Relaxed surfaces of SrF2 (Amm2)

Miller indices refer to the conventional cell with roughly a = 3.7 Å, b = 25.9 Å, c = 6.3 Å. A slab's termination, or an adsorbate's site, needn't be the most stable one. Unless it was free, the lattice is the bulk crystal's, which may come from another functional.

A (010) slab (14 F and 7 Sr atoms), relaxed in r2SCAN with the first 8 atoms held:
21
Lattice="3.7392 0 0 0 6.3236 0 0 0 27.2888" pbc="T T F"
F 0 4.602 11.481
Sr 1.87 0.053 11.832
F 1.87 2.523 12.188
F 0 0.711 13.205
Sr 0 3.162 13.601
F 1.87 4.991 14.002
F 1.87 1.761 15.095
Sr 0 6.316 15.506
F 1.87 1.432 7.834
Sr 0 0.039 8.284
F 0 3.938 8.389
F 1.87 5.605 9.557
Sr 1.87 3.172 9.77
F 0 1.421 10.263
F 0 3.938 15.914
F 1.87 5.719 17.277
F 0 1.532 17.364
Sr 1.87 3.149 17.387
F 0 3.947 18.829
Sr 0 6.269 19.109
F 1.87 1.032 19.869

A (131) slab (56 F and 28 Sr atoms), relaxed in r2SCAN with the first 32 atoms held:
84
Lattice="7.3464 0 0 -0.8184 13.8511 0 0 0 27.3549" pbc="T T F"
F 4.482 3.458 11.611
Sr 5.703 13.814 11.598
Sr 4.803 9.799 11.855
Sr 3.806 5.75 12.038
F 3.611 12.078 11.95
Sr 2.831 1.688 12.228
F 1.649 4.037 12.357
F 2.325 9.224 12.395
Sr 1.085 11.466 12.446
Sr 0.179 7.399 12.679
Sr 6.521 3.405 12.878
F 0.494 1.412 12.969
F -0.417 9.695 13.157
F 5.072 1.226 13.471
F 5.046 7.482 13.464
F 1.76 13.481 13.621
F 2.305 6.627 13.734
F 6.274 12.555 13.807
F -0.207 5.434 14.023
F 4.418 10.408 14.156
F 4.43 4.489 14.279
F 2.579 2.336 14.628
Sr 3.799 12.692 14.615
Sr 2.9 8.678 14.872
F 1.708 10.957 14.967
Sr 1.903 4.629 15.054
Sr 0.927 0.566 15.245
F 7.092 2.915 15.373
F 0.422 8.102 15.411
Sr 6.528 10.344 15.463
Sr 5.622 6.277 15.696
Sr 4.618 2.284 15.895
F 3.57 7.952 7.787
F -0.096 9.137 7.946
F 0.975 12.697 7.982
F 3.539 0.946 8.101
F 7.039 2.863 8.068
F 0.518 6.485 8.477
Sr 1.151 1.084 8.617
Sr 5.631 7.427 8.698
Sr -0.597 11.188 8.881
F 5.33 5.027 9.114
F 5.625 13.444 9.107
Sr 4.816 2.682 9.178
Sr 1.877 8.339 9.317
Sr 3.04 12.643 9.326
F 4.446 10.622 9.429
F 2.346 2.898 9.745
Sr 0.488 4.57 9.788
F 1.548 10.801 10.046
F 6.881 2.312 10.648
F 4.11 7.749 10.621
F 6.804 8.585 10.63
F 4.433 0.744 10.69
F 0.857 13.726 10.785
F 1.702 6.45 10.94
F 6.384 11.561 11.218
F 6.339 5.522 11.567
F 5.952 0.296 16.192
F 4.978 8.543 16.21
F 3.162 6.38 16.542
F 3.116 0.285 16.597
F 4.485 11.514 16.696
F 0.064 12.297 16.7
F 5.223 4.346 17.009
F 0.536 5.462 17.017
F 2.597 3.272 17.158
F 2.413 9.405 17.374
Sr 2.266 11.861 17.84
Sr 0.809 7.702 17.851
F 0.459 1.261 17.976
Sr -0.192 3.481 18.138
F -0.551 9.672 18.058
F 5.783 6.766 18.422
Sr 5.787 12.849 18.361
Sr 4.499 8.874 18.507
Sr 3.539 5.011 18.604
Sr 2.715 1.389 18.921
F 3.647 13.704 18.932
F 4.809 2.927 19.108
F 2.732 7.208 19.274
F 4.161 11.024 19.335
F 0.775 13.056 19.351
F 1.718 3.631 19.632

A (071) slab (56 F and 28 Sr atoms), relaxed in r2SCAN with the first 31 atoms held:
84
Lattice="3.7392 0 0 0 25.6593 0 0 0 28.1579" pbc="T T F"
F 0 13.027 11.854
Sr 0 7.348 12.441
Sr 1.87 14.735 12.449
Sr 0 21.996 12.449
Sr 0 3.649 12.48
Sr 1.87 11.015 12.542
Sr 0 18.312 12.496
Sr 1.87 25.635 12.454
F 1.87 5.383 13.021
F 1.87 20.093 13.076
F 1.87 17.046 13.392
F 1.87 8.723 13.712
F 1.87 23.314 13.698
F 1.87 2.222 13.772
F 0 10.888 14.059
F 1.87 12.966 14.099
F 0 25.606 14.111
F 0 15.117 14.541
F 0 4.042 14.84
F 0 6.862 14.82
F 0 21.452 14.797
F 0 18.482 15.054
Sr 0 1.791 15.648
Sr 0 12.802 15.641
Sr 1.87 20.19 15.648
Sr 1.87 5.43 15.654
Sr 0 9.104 15.68
Sr 1.87 16.469 15.742
Sr 0 23.766 15.696
F 1.87 10.837 16.221
F 1.87 25.547 16.276
F 0 14.683 7.839
F 1.87 1.636 7.906
F 0 10.632 8.343
F 0 18.668 8.342
F 0 4.481 8.376
F 0 21.618 8.38
F 0 7.621 8.764
Sr 0 2.212 9.11
Sr 1.87 9.346 9.231
Sr 1.87 20.083 9.17
Sr 1.87 5.697 9.335
Sr 0 12.894 9.322
Sr 0 16.469 9.27
Sr 0 23.725 9.397
F 1.87 25.144 9.696
F 1.87 14.662 9.956
F 1.87 11.648 10.158
F 1.87 17.818 10.415
F 1.87 3.355 10.587
F 1.87 22.36 10.59
F 0 5.486 10.919
F 1.87 7.611 10.932
F 0 20.133 10.869
F 0 9.735 11.335
F 0 1.367 11.506
F 0 16.019 11.618
F 0 24.225 11.69
F 1.87 22.533 16.699
F 1.87 3.093 16.901
F 1.87 7.721 16.941
F 1.87 14.098 16.878
F 1.87 18.36 17.24
F 0 5.423 17.327
F 0 16.244 17.266
F 0 20.481 17.678
F 0 1.359 18.014
F 0 12.227 18.011
F 0 9.549 18.065
F 0 24.304 18.203
Sr 1.87 0.073 18.71
Sr 1.87 10.895 18.75
Sr 0 18.149 18.84
Sr 0 3.625 18.925
Sr 0 7.288 18.905
Sr 0 14.478 18.948
Sr 1.87 21.625 19.06
F 1.87 16.198 19.435
F 1.87 5.387 19.455
F 1.87 2.287 19.836
F 1.87 8.546 19.849
F 1.87 19.358 19.831
F 1.87 13.134 19.853
F 0 22.376 20.214

A (111) slab (56 F and 28 Sr atoms), relaxed in r2SCAN with the first 35 atoms held:
84
Lattice="7.3464 0 0 -2.7216 13.0818 0 0 0 29.1666" pbc="T T F"
F 2.526 3.398 11.918
F -1.482 7.175 12.187
F -2.046 11.6 12.399
Sr 0 3.713 12.64
F 0.675 1.384 12.754
F 3.123 7.809 12.82
F 2.467 10.742 12.793
Sr 3.719 5.465 12.884
F 5.189 2.12 13.346
Sr -0.007 11.062 13.547
F 1.24 5.726 13.629
F 0.612 8.734 13.627
Sr 3.649 12.886 13.763
Sr 2.715 1.625 13.999
F 5.845 4.957 14.088
F 5.248 9.454 14.29
F 1.312 12.788 14.547
F 3.333 3.863 14.645
Sr -0.906 7.215 14.723
Sr 2.722 8.973 14.914
F 0.623 3.003 15.112
F -1.456 12.722 15.078
F 3.962 6.779 15.381
F 3.397 11.204 15.593
Sr 5.443 3.317 15.834
F 6.119 0.988 15.948
F 1.22 7.413 16.015
F 0.564 10.346 15.987
Sr 1.815 5.069 16.079
F 3.286 1.724 16.54
Sr -1.91 10.666 16.741
F -0.663 5.33 16.823
F -1.292 8.338 16.821
Sr 1.746 12.49 16.957
Sr 0.811 1.229 17.193
F 1.6 5.559 7.779
F 1.338 9.804 8.081
Sr 2.356 7.666 8.429
F 4.759 7.858 8.452
Sr -0.976 9.731 8.724
F 4.386 3.913 9.001
F -0.201 11.902 9.197
F 0.041 7.603 9.342
F 2.677 1.685 9.546
Sr 1.969 3.958 9.473
Sr 5.604 5.851 9.691
F 4.45 10.819 9.761
F -0.1 2.536 10.259
Sr 1.861 11.252 10.296
F 3.134 6.154 10.373
F 2.548 8.942 10.46
Sr 1.047 0.212 10.577
Sr 4.692 2.111 10.781
F 0.403 5.299 10.765
F 5.924 0.059 10.923
F -0.252 9.781 11.107
F 5.281 4.323 11.487
Sr 0.979 7.507 11.674
Sr 4.589 9.394 11.867
F 0.489 13.041 11.854
F 3.924 4.581 17.178
F 3.421 9.126 17.31
F -0.538 12.416 17.702
F 1.401 3.452 17.927
F 6.055 2.599 18.182
Sr 4.313 6.904 18.223
F 1.836 6.125 18.349
Sr 0.806 8.394 18.253
F 4.014 12.384 18.277
F 1.501 10.729 18.784
Sr 3.545 2.972 18.91
F -1.385 10.142 19.109
F 4.299 0.72 19.201
Sr -0.288 4.714 19.259
F -0.849 7.049 19.348
F 1.513 1.242 19.588
F 4.666 4.895 19.688
F 2.889 8.248 19.809
Sr 3.645 10.446 19.941
Sr -0.051 12.118 20.075
Sr 6.491 0.836 20.381
F -0.579 3.051 20.948
F -2.223 12.052 21.106
F 2.22 12.053 21.135

A (140) slab (56 F and 28 Sr atoms), relaxed in r2SCAN with the first 32 atoms held:
84
Lattice="6.3236 0 0 3.1618 14.9823 0 0 0 28.313" pbc="T T F"
F 5.685 10.998 11.845
Sr 3.214 11.307 12.023
F 3.872 0.148 12.068
Sr 6.324 0.491 12.265
F 2.576 4.666 12.513
Sr 6.295 4.666 12.513
Sr 6.324 8.841 12.76
F 3.872 9.184 12.958
Sr 6.376 13.008 13.003
Sr 3.154 2.142 13.216
F 8.847 13.316 13.18
F 0.785 2.482 13.412
F 4.923 6.613 13.634
F 7.764 10.678 13.818
F 4.686 3.733 14.133
F 4.991 14.887 14.086
F 1.829 7.561 14.18
F 4.602 11.77 14.447
F 4.923 0.853 14.631
F 7.108 4.984 14.854
Sr 3.154 5.324 15.049
F 5.685 9.132 15.085
Sr 3.214 9.44 15.263
F 7.034 13.264 15.308
Sr 3.162 13.607 15.505
F 2.576 2.8 15.753
Sr 6.295 2.8 15.753
Sr 6.324 6.975 16
F 3.872 7.318 16.198
Sr 6.376 11.141 16.243
F 2.523 11.45 16.42
Sr 3.154 0.275 16.456
F 8.364 11.19 7.989
F 1.101 0.448 8.205
F 6.882 8.694 8.321
F 5.113 4.6 8.369
F 5.704 12.966 8.518
F 3.773 2.118 8.681
Sr 2.91 9.027 8.786
Sr 3.3 13.18 8.858
Sr 6.159 2.348 9.062
Sr 6.294 6.53 9.337
F 2.515 6.66 9.341
Sr 6.423 10.893 9.499
Sr 3.035 0.066 9.724
F 4.024 10.981 9.656
F 5.453 0.162 9.871
Sr 3.248 4.099 9.942
F 7.218 4.345 10.014
F 4.772 8.339 10.258
F 7.868 12.508 10.589
F 1.718 1.81 10.828
F 4.718 5.641 10.938
F 8.123 9.456 10.888
F 4.531 13.638 11.088
F 4.942 2.748 11.279
F 7.098 6.857 11.586
Sr 3.146 7.145 11.95
F 0.762 0.63 16.571
F 4.931 4.766 16.836
F 7.726 8.81 17.013
F 5.012 12.995 17.223
F 4.734 1.852 17.309
F 1.735 5.744 17.294
F 4.683 9.929 17.56
F 8.072 14.034 17.747
F 0.883 3.191 18.141
F 5.484 7.335 18.325
Sr 3.24 3.283 18.415
Sr 3.048 7.431 18.534
F 7.221 11.454 18.552
F 2.488 0.867 18.754
Sr 3.336 11.631 18.773
Sr 6.203 0.856 19.069
Sr 6.161 5.13 19.171
Sr 6.488 9.307 19.408
F 3.763 5.377 19.486
Sr 6.284 13.504 19.602
F 2.562 9.499 19.667
F 5.173 3.019 19.847
F 3.955 13.71 19.787
F 7.441 7.032 19.998
F 5.246 11.175 20.238
F 7.809 14.875 20.58
